Relaxed structures from a DFT study of chd adsorbed on Ru(0001) precovered with 1.9 (EtCp) per nm²

They can include metastable forms and reference structures, such as a clean host or a free molecule. Learned potentials proposed many of the starting structures, and made any amorphous part.

A slab (C27H35Ru100), relaxed in rev-vdW-DF2 with the first 50 atoms held:
162
Lattice="13.5531 0 0 -6.7765 11.7373 0 0 0 25" pbc="T T F"
Ru 0 1.565 6
Ru 2.711 1.565 6
Ru 5.421 1.565 6
Ru 8.132 1.565 6
Ru 10.842 1.565 6
Ru -1.355 3.912 6
Ru 1.355 3.912 6
Ru 4.066 3.912 6
Ru 6.777 3.912 6
Ru 9.487 3.912 6
Ru -2.711 6.26 6
Ru 0 6.26 6
Ru 2.711 6.26 6
Ru 5.421 6.26 6
Ru 8.132 6.26 6
Ru -4.066 8.607 6
Ru -1.355 8.607 6
Ru 1.355 8.607 6
Ru 4.066 8.607 6
Ru 6.776 8.607 6
Ru -5.421 10.955 6
Ru -2.711 10.955 6
Ru 0 10.955 6
Ru 2.711 10.955 6
Ru 5.421 10.955 6
Ru 1.355 0.782 8.138
Ru 4.066 0.782 8.138
Ru 6.777 0.782 8.138
Ru 9.487 0.782 8.138
Ru 12.198 0.782 8.138
Ru 0 3.13 8.138
Ru 2.711 3.13 8.138
Ru 5.421 3.13 8.138
Ru 8.132 3.13 8.138
Ru 10.843 3.13 8.138
Ru -1.355 5.477 8.138
Ru 1.355 5.477 8.138
Ru 4.066 5.477 8.138
Ru 6.777 5.477 8.138
Ru 9.487 5.477 8.138
Ru -2.711 7.825 8.138
Ru 0 7.825 8.138
Ru 2.711 7.825 8.138
Ru 5.421 7.825 8.138
Ru 8.132 7.825 8.138
Ru -4.066 10.172 8.138
Ru -1.355 10.172 8.138
Ru 1.355 10.172 8.138
Ru 4.066 10.172 8.138
Ru 6.777 10.172 8.138
Ru 1.363 3.918 10.242
Ru 0.004 1.564 10.256
Ru 2.711 1.57 10.275
Ru 5.424 1.559 10.261
Ru 8.127 1.562 10.265
Ru 10.837 1.565 10.274
Ru -1.356 3.906 10.276
Ru 4.065 3.91 10.276
Ru 6.781 3.905 10.282
Ru 9.48 3.904 10.266
Ru 8.136 6.25 10.264
Ru -2.71 6.267 10.268
Ru 0.007 6.263 10.278
Ru 2.712 6.263 10.263
Ru 5.424 6.256 10.282
Ru -4.071 8.608 10.263
Ru -1.343 8.61 10.264
Ru 1.358 8.603 10.262
Ru 4.073 8.603 10.273
Ru 6.769 8.61 10.265
Ru -0.004 10.948 10.278
Ru 2.711 10.95 10.295
Ru -5.425 10.962 10.3
Ru -2.716 10.951 10.28
Ru 5.422 10.956 10.267
Ru 9.489 0.748 12.317
Ru 4.084 0.79 12.32
Ru 6.765 0.794 12.313
Ru 12.184 0.765 12.315
Ru -0.001 3.124 12.346
Ru 5.426 3.125 12.323
Ru 6.736 5.444 12.32
Ru -1.331 5.464 12.305
Ru 1.382 5.493 12.337
Ru 4.058 5.472 12.325
Ru 2.701 7.8 12.323
Ru 8.142 7.835 12.349
Ru -4.055 10.189 12.31
Ru 1.373 10.166 12.334
Ru 4.051 10.196 12.325
Ru 1.365 0.781 12.447
Ru 2.744 3.138 12.388
Ru 10.827 3.107 12.367
Ru 9.466 5.464 12.354
Ru -2.667 7.818 12.357
Ru 0.004 7.765 12.379
Ru 5.395 7.81 12.387
Ru -1.344 10.199 12.405
Ru 6.77 10.153 12.422
Ru 8.118 3.112 12.457
C 1.361 3.59 14.343
C 0.174 2.752 14.441
C 10.57 4.338 14.43
C 6.667 7.376 14.434
C -2.058 7.945 14.432
H 1.062 10.037 14.434
C 0.65 1.357 14.514
C 2.09 1.366 14.531
C 2.572 2.775 14.51
C 10.359 2.909 14.492
C 8.256 3.952 14.548
C 9.277 5.018 14.462
C -0.631 7.499 14.455
C 5.461 8.18 14.527
C 7.851 8.226 14.459
C -2.233 9.386 14.47
C 5.919 9.586 14.522
C 7.355 9.618 14.517
C 8.902 2.67 14.578
C -1.126 10.292 14.586
H 5.428 2.478 14.703
H 1.355 4.636 14.685
H -2.057 4.826 14.749
H 6.68 6.327 14.748
H -0.559 6.425 14.711
H -3.24 9.775 14.689
H 5.291 10.39 14.916
H -1.395 11.312 14.883
H 0.045 0.565 14.959
H 2.683 0.569 14.987
H 8.923 0.556 14.965
H 11.058 2.212 14.957
H -0.698 3.088 15.002
H 7.266 4.12 14.976
H 9.153 5.952 15.014
H -2.79 7.356 15.006
H 8.753 7.935 15.001
H 3.386 8.348 15.024
H -5.613 10.422 14.964
H 7.322 1.289 15.072
H 4.018 6.702 15.097
C 0.204 9.803 15.135
C 8.384 1.458 15.316
H 3.817 4.335 15.27
C 4.264 7.751 15.34
C 0.215 8.307 15.442
C 3.581 3.286 15.524
H 1.248 7.927 15.472
C 4.869 2.493 15.662
H 4.681 1.444 15.943
H 0.461 10.383 16.041
H 5.522 2.932 16.432
H 3.071 3.308 16.509
H -0.215 8.16 16.456
C 8.56 1.604 16.835
C 4.488 7.905 16.851
H 9.62 1.741 17.1
H 4.703 8.952 17.117
H 8.005 2.476 17.213
H 5.338 7.292 17.187
H 8.192 0.71 17.361
H 3.596 7.589 17.413

A slab (C27H35Ru100), relaxed in rev-vdW-DF2 with the first 50 atoms held:
162
Lattice="13.5531 0 0 -6.7765 11.7373 0 0 0 25" pbc="T T F"
Ru 0 1.565 6
Ru 2.711 1.565 6
Ru 5.421 1.565 6
Ru 8.132 1.565 6
Ru 10.842 1.565 6
Ru -1.355 3.912 6
Ru 1.355 3.912 6
Ru 4.066 3.912 6
Ru 6.777 3.912 6
Ru 9.487 3.912 6
Ru -2.711 6.26 6
Ru 0 6.26 6
Ru 2.711 6.26 6
Ru 5.421 6.26 6
Ru 8.132 6.26 6
Ru -4.066 8.607 6
Ru -1.355 8.607 6
Ru 1.355 8.607 6
Ru 4.066 8.607 6
Ru 6.776 8.607 6
Ru -5.421 10.955 6
Ru -2.711 10.955 6
Ru 0 10.955 6
Ru 2.711 10.955 6
Ru 5.421 10.955 6
Ru 1.355 0.782 8.138
Ru 4.066 0.782 8.138
Ru 6.777 0.782 8.138
Ru 9.487 0.782 8.138
Ru 12.198 0.782 8.138
Ru 0 3.13 8.138
Ru 2.711 3.13 8.138
Ru 5.421 3.13 8.138
Ru 8.132 3.13 8.138
Ru 10.843 3.13 8.138
Ru -1.355 5.477 8.138
Ru 1.355 5.477 8.138
Ru 4.066 5.477 8.138
Ru 6.777 5.477 8.138
Ru 9.487 5.477 8.138
Ru -2.711 7.825 8.138
Ru 0 7.825 8.138
Ru 2.711 7.825 8.138
Ru 5.421 7.825 8.138
Ru 8.132 7.825 8.138
Ru -4.066 10.172 8.138
Ru -1.355 10.172 8.138
Ru 1.355 10.172 8.138
Ru 4.066 10.172 8.138
Ru 6.777 10.172 8.138
Ru -0.006 1.568 10.279
Ru 2.706 1.573 10.259
Ru 5.425 1.568 10.28
Ru 8.131 1.555 10.263
Ru 10.839 1.554 10.276
Ru -1.35 3.916 10.288
Ru 1.347 3.914 10.266
Ru 4.067 3.908 10.272
Ru 6.767 3.908 10.261
Ru 9.49 3.917 10.286
Ru -2.702 6.25 10.29
Ru 0.004 6.252 10.258
Ru 2.709 6.257 10.296
Ru 5.422 6.251 10.254
Ru 8.135 6.256 10.287
Ru -4.064 8.611 10.265
Ru -1.369 8.604 10.259
Ru 1.355 8.616 10.259
Ru 4.056 8.605 10.254
Ru 6.776 8.612 10.255
Ru -5.417 10.944 10.262
Ru -2.716 10.957 10.276
Ru 0 10.952 10.278
Ru 2.704 10.956 10.26
Ru 5.422 10.955 10.289
Ru 1.381 0.789 12.31
Ru 4.077 0.774 12.313
Ru 6.759 0.772 12.316
Ru 9.463 0.784 12.318
Ru 12.219 0.776 12.311
Ru 2.709 3.106 12.309
Ru 8.141 3.112 12.315
Ru 10.808 3.117 12.335
Ru 1.313 5.481 12.322
Ru 9.48 5.454 12.322
Ru -2.699 7.835 12.318
Ru 5.418 7.82 12.29
Ru -0.034 7.85 12.295
Ru -1.354 10.191 12.313
Ru 6.767 5.444 12.355
Ru 4.036 5.473 12.411
Ru 8.142 7.8 12.405
Ru 2.692 7.854 12.351
Ru -4.025 10.186 12.446
Ru 1.326 10.194 12.448
Ru 4.084 10.185 12.397
Ru 6.812 10.171 12.358
Ru -0.036 3.079 12.483
Ru 5.408 3.088 12.451
Ru -1.364 5.494 12.467
H 10.587 2.831 14.222
C -0.069 5.109 14.42
C 4.638 3.432 14.53
C 0.293 3.702 14.549
C 6.062 3.656 14.542
C 3.954 4.744 14.496
C 6.306 5.117 14.459
C 4.979 5.758 14.46
C 8.884 8.072 14.486
C 7.489 8.434 14.468
C 2.658 8.456 14.455
C -3.89 9.331 14.517
C 3.882 9.28 14.457
C 1.52 9.406 14.539
C 7.363 9.904 14.46
C -4.809 10.44 14.541
C 2.046 10.748 14.512
C 3.524 10.675 14.482
C -0.733 2.703 14.586
C -1.444 5.516 14.631
H 0.728 5.852 14.607
H 1.7 0.838 14.76
H 8.043 2.818 14.76
H 4.813 6.763 14.848
H -0.209 8.14 14.784
H 4.833 8.916 14.845
H -0.418 1.715 14.941
H 1.304 3.457 14.888
H -1.579 6.558 14.948
H 9.257 7.143 14.924
H 6.713 7.782 14.868
H 4.157 11.449 14.924
H 4.181 2.544 14.973
C 11.407 3.091 14.982
H 2.981 4.907 14.963
H 7.125 5.556 15.041
H -2.889 9.389 14.952
H 6.571 10.383 15.049
H 1.512 11.595 14.95
H 3.333 0.256 15.09
H 6.718 1.692 15.088
H 2.631 7.536 15.055
H -0.494 9.85 15.109
C 2.267 0.007 15.238
C 7.038 2.74 15.236
H 10.179 4.836 15.338
C 0.244 9.04 15.254
C -2.309 4.548 15.413
H 11.075 2.42 15.797
H -2.029 4.63 16.484
C 7.171 3.049 16.734
C -4.844 11.703 16.736
C 0.456 8.776 16.752
H 7.545 4.07 16.9
H 1.149 7.937 16.916
H -5.914 11.509 16.903
H 2.183 0.922 17.218
H 7.871 2.349 17.215
H 6.196 2.96 17.238
H -0.497 8.529 17.243
H 0.878 9.664 17.247
H -4.276 10.905 17.239

A slab (C27H35Ru100), relaxed in rev-vdW-DF2 with the first 50 atoms held:
162
Lattice="13.5531 0 0 -6.7765 11.7373 0 0 0 25" pbc="T T F"
Ru 0 1.565 6
Ru 2.711 1.565 6
Ru 5.421 1.565 6
Ru 8.132 1.565 6
Ru 10.842 1.565 6
Ru -1.355 3.912 6
Ru 1.355 3.912 6
Ru 4.066 3.912 6
Ru 6.777 3.912 6
Ru 9.487 3.912 6
Ru -2.711 6.26 6
Ru 0 6.26 6
Ru 2.711 6.26 6
Ru 5.421 6.26 6
Ru 8.132 6.26 6
Ru -4.066 8.607 6
Ru -1.355 8.607 6
Ru 1.355 8.607 6
Ru 4.066 8.607 6
Ru 6.776 8.607 6
Ru -5.421 10.955 6
Ru -2.711 10.955 6
Ru 0 10.955 6
Ru 2.711 10.955 6
Ru 5.421 10.955 6
Ru 1.355 0.782 8.138
Ru 4.066 0.782 8.138
Ru 6.777 0.782 8.138
Ru 9.487 0.782 8.138
Ru 12.198 0.782 8.138
Ru 0 3.13 8.138
Ru 2.711 3.13 8.138
Ru 5.421 3.13 8.138
Ru 8.132 3.13 8.138
Ru 10.843 3.13 8.138
Ru -1.355 5.477 8.138
Ru 1.355 5.477 8.138
Ru 4.066 5.477 8.138
Ru 6.777 5.477 8.138
Ru 9.487 5.477 8.138
Ru -2.711 7.825 8.138
Ru 0 7.825 8.138
Ru 2.711 7.825 8.138
Ru 5.421 7.825 8.138
Ru 8.132 7.825 8.138
Ru -4.066 10.172 8.138
Ru -1.355 10.172 8.138
Ru 1.355 10.172 8.138
Ru 4.066 10.172 8.138
Ru 6.777 10.172 8.138
Ru 4.072 8.608 10.249
Ru 0.001 1.564 10.259
Ru 2.705 1.574 10.277
Ru 5.423 1.572 10.256
Ru 8.129 1.573 10.265
Ru 10.837 1.564 10.27
Ru -1.35 3.91 10.276
Ru 1.36 3.904 10.267
Ru 4.058 3.907 10.268
Ru 6.784 3.912 10.272
Ru 9.488 3.908 10.268
Ru -2.704 6.269 10.268
Ru 0.005 6.263 10.285
Ru 2.711 6.261 10.27
Ru 5.427 6.259 10.277
Ru 8.139 6.256 10.293
Ru -4.063 8.617 10.254
Ru -1.35 8.61 10.265
Ru 1.354 8.61 10.261
Ru 6.772 8.616 10.268
Ru 5.428 10.949 10.275
Ru -5.424 10.953 10.296
Ru -2.714 10.952 10.282
Ru -0.008 10.953 10.278
Ru 2.712 10.957 10.292
Ru 1.361 0.782 12.33
Ru 4.041 0.781 12.312
Ru 6.777 0.797 12.307
Ru 9.459 0.778 12.308
Ru 12.216 0.789 12.311
Ru 0.019 3.103 12.325
Ru 5.412 3.105 12.35
Ru -1.311 5.445 12.318
Ru 1.344 5.473 12.313
Ru 6.773 5.501 12.317
Ru 2.691 7.819 12.312
Ru 5.415 7.838 12.347
Ru 8.15 7.819 12.328
Ru -4.067 10.215 12.322
Ru 1.344 10.185 12.324
Ru 10.861 3.105 12.377
Ru 4.053 5.474 12.379
Ru 9.479 5.478 12.351
Ru -2.676 7.833 12.366
Ru 0.001 7.779 12.377
Ru -1.348 10.212 12.405
Ru 4.045 10.198 12.418
Ru 6.791 10.186 12.435
Ru 2.689 3.125 12.483
Ru 8.151 3.126 12.464
C 10.669 4.373 14.423
C 4.967 4.718 14.412
C -2.044 8.05 14.437
H 1.124 10.071 14.379
C 10.473 2.942 14.504
C 4.978 3.25 14.451
C 9.37 5.046 14.465
C 3.606 5.188 14.501
C -0.628 7.571 14.46
H 8.316 7.893 14.454
C 5.314 8.332 14.453
C 6.528 9.164 14.54
C 4.17 9.266 14.465
C -2.179 9.497 14.479
C 4.668 10.618 14.511
C 9.016 2.695 14.587
C 3.562 2.84 14.563
C 2.72 4.003 14.623
C 8.361 3.97 14.553
C -1.056 10.379 14.582
C 6.144 10.547 14.553
H 0.153 2.61 14.66
H -1.956 4.86 14.737
H 5.82 5.331 14.721
H -0.581 6.503 14.731
H -3.17 9.92 14.691
H 8.925 0.563 14.912
H 3.191 8.974 14.852
H -1.301 11.408 14.875
H 3.275 1.872 14.98
H 11.198 2.276 14.978
H 5.744 2.71 15.016
H 7.39 4.129 15.02
H 9.245 5.974 15.026
H 3.332 6.135 14.972
H 5.253 7.407 15.033
H -2.79 7.487 15.022
H 6.761 11.328 15.004
H 4.118 11.447 14.961
H 7.395 1.393 15.134
H 0.871 4.989 15.082
C 7.81 8.644 15.128
C 0.273 9.863 15.102
H -5.034 9.48 15.215
C 8.478 1.49 15.321
H 1.275 7.962 15.447
C 0.25 8.371 15.424
C 1.475 4.148 15.472
C 0.595 2.919 15.632
H 1.161 2.053 16.01
H 0.57 10.446 15.994
H -0.232 3.121 16.33
H 7.033 7.04 16.406
H -0.165 8.248 16.448
H 1.824 4.471 16.474
C 7.625 7.963 16.491
C 8.751 1.575 16.83
H 8.601 7.7 16.926
H 9.831 1.636 17.036
H 7.105 8.636 17.19
H 8.276 2.469 17.263
H 8.357 0.689 17.352

A slab (C27H35Ru100), relaxed in rev-vdW-DF2 with the first 50 atoms held:
162
Lattice="13.5531 0 0 -6.7765 11.7373 0 0 0 25" pbc="T T F"
Ru 0 1.565 6
Ru 2.711 1.565 6
Ru 5.421 1.565 6
Ru 8.132 1.565 6
Ru 10.842 1.565 6
Ru -1.355 3.912 6
Ru 1.355 3.912 6
Ru 4.066 3.912 6
Ru 6.777 3.912 6
Ru 9.487 3.912 6
Ru -2.711 6.26 6
Ru 0 6.26 6
Ru 2.711 6.26 6
Ru 5.421 6.26 6
Ru 8.132 6.26 6
Ru -4.066 8.607 6
Ru -1.355 8.607 6
Ru 1.355 8.607 6
Ru 4.066 8.607 6
Ru 6.776 8.607 6
Ru -5.421 10.955 6
Ru -2.711 10.955 6
Ru 0 10.955 6
Ru 2.711 10.955 6
Ru 5.421 10.955 6
Ru 1.355 0.782 8.138
Ru 4.066 0.782 8.138
Ru 6.777 0.782 8.138
Ru 9.487 0.782 8.138
Ru 12.198 0.782 8.138
Ru 0 3.13 8.138
Ru 2.711 3.13 8.138
Ru 5.421 3.13 8.138
Ru 8.132 3.13 8.138
Ru 10.843 3.13 8.138
Ru -1.355 5.477 8.138
Ru 1.355 5.477 8.138
Ru 4.066 5.477 8.138
Ru 6.777 5.477 8.138
Ru 9.487 5.477 8.138
Ru -2.711 7.825 8.138
Ru 0 7.825 8.138
Ru 2.711 7.825 8.138
Ru 5.421 7.825 8.138
Ru 8.132 7.825 8.138
Ru -4.066 10.172 8.138
Ru -1.355 10.172 8.138
Ru 1.355 10.172 8.138
Ru 4.066 10.172 8.138
Ru 6.777 10.172 8.138
Ru 2.707 6.267 10.237
Ru -0.001 1.561 10.258
Ru 2.71 1.564 10.279
Ru 5.423 1.567 10.26
Ru 8.131 1.565 10.266
Ru 10.836 1.566 10.275
Ru -1.348 3.906 10.275
Ru 1.364 3.908 10.273
Ru 4.064 3.909 10.263
Ru 6.779 3.904 10.284
Ru 9.487 3.901 10.267
Ru 8.139 6.249 10.273
Ru -2.709 6.263 10.268
Ru 0.008 6.26 10.284
Ru 5.423 6.254 10.286
Ru -4.075 8.605 10.257
Ru -1.346 8.61 10.268
Ru 1.352 8.605 10.265
Ru 4.073 8.61 10.276
Ru 6.774 8.613 10.265
Ru -5.432 10.953 10.285
Ru -2.714 10.95 10.278
Ru -0.007 10.953 10.271
Ru 2.709 10.956 10.292
Ru 5.422 10.958 10.262
Ru 1.352 0.772 12.324
Ru 4.062 0.787 12.318
Ru 6.761 0.803 12.313
Ru 9.482 0.752 12.317
Ru 12.218 0.788 12.318
Ru 0.003 3.09 12.317
Ru 5.425 3.098 12.324
Ru -1.331 5.449 12.311
Ru 6.771 5.449 12.311
Ru 2.695 7.848 12.319
Ru -4.067 10.215 12.311
Ru 1.367 10.169 12.329
Ru 4.039 10.185 12.317
Ru 10.853 3.099 12.384
Ru 1.364 5.451 12.38
Ru 4.066 5.461 12.359
Ru 9.48 5.471 12.356
Ru -2.674 7.824 12.351
Ru -0.012 7.788 12.381
Ru 5.41 7.841 12.357
Ru 8.138 7.847 12.367
Ru -1.351 10.216 12.4
Ru 2.715 3.081 12.456
Ru 8.131 3.121 12.463
Ru 6.763 10.19 12.454
C 10.608 4.397 14.442
C 2.773 5.789 14.406
C 6.786 7.436 14.426
C -2.079 8.045 14.422
H 1.026 10.139 14.443
C 10.419 2.966 14.514
C 3.538 3.571 14.523
C 1.606 4.919 14.476
C 3.984 4.979 14.458
C 9.308 5.061 14.468
C -0.651 7.606 14.465
C 5.564 8.219 14.486
C 7.933 8.323 14.481
C -2.259 9.487 14.452
C 8.964 2.709 14.592
C 2.1 3.523 14.569
C 8.299 3.982 14.551
C 5.962 9.641 14.584
C 7.394 9.696 14.566
H -3.268 9.882 14.649
C -1.158 10.396 14.582
H 6.832 6.386 14.725
H -0.599 6.539 14.732
H 2.744 6.832 14.731
H -2.022 4.892 14.758
H 8.911 0.584 14.937
H 4.168 2.778 14.935
H 4.065 10.636 14.869
H -1.434 11.421 14.855
H 11.144 2.299 14.989
H 0.274 2.454 14.961
H 7.311 4.131 14.995
H 0.717 5.222 15.035
H 4.877 5.319 14.989
H 9.173 5.998 15.012
H -2.803 7.456 15.007
H 4.668 7.853 14.993
H 8.856 8.047 14.992
H -5.597 10.525 15.002
H 7.353 1.395 15.127
H 1.735 1.48 15.118
C 0.168 9.915 15.143
H 5.482 11.667 15.103
C 8.434 1.504 15.329
C 1.318 2.48 15.333
C 5.091 10.651 15.292
H 1.212 8.056 15.523
C 0.175 8.423 15.462
H 0.419 10.503 16.046
H -0.273 8.28 16.469
C 8.685 1.609 16.841
C 1.324 2.745 16.845
C 5.02 10.381 16.803
H 4.599 9.386 17.011
H 9.76 1.701 17.059
H 0.887 3.728 17.08
H 2.35 2.73 17.242
H 8.181 2.493 17.261
H 6.023 10.424 17.255
H 4.385 11.128 17.302
H 8.308 0.717 17.364
H 0.739 1.979 17.377
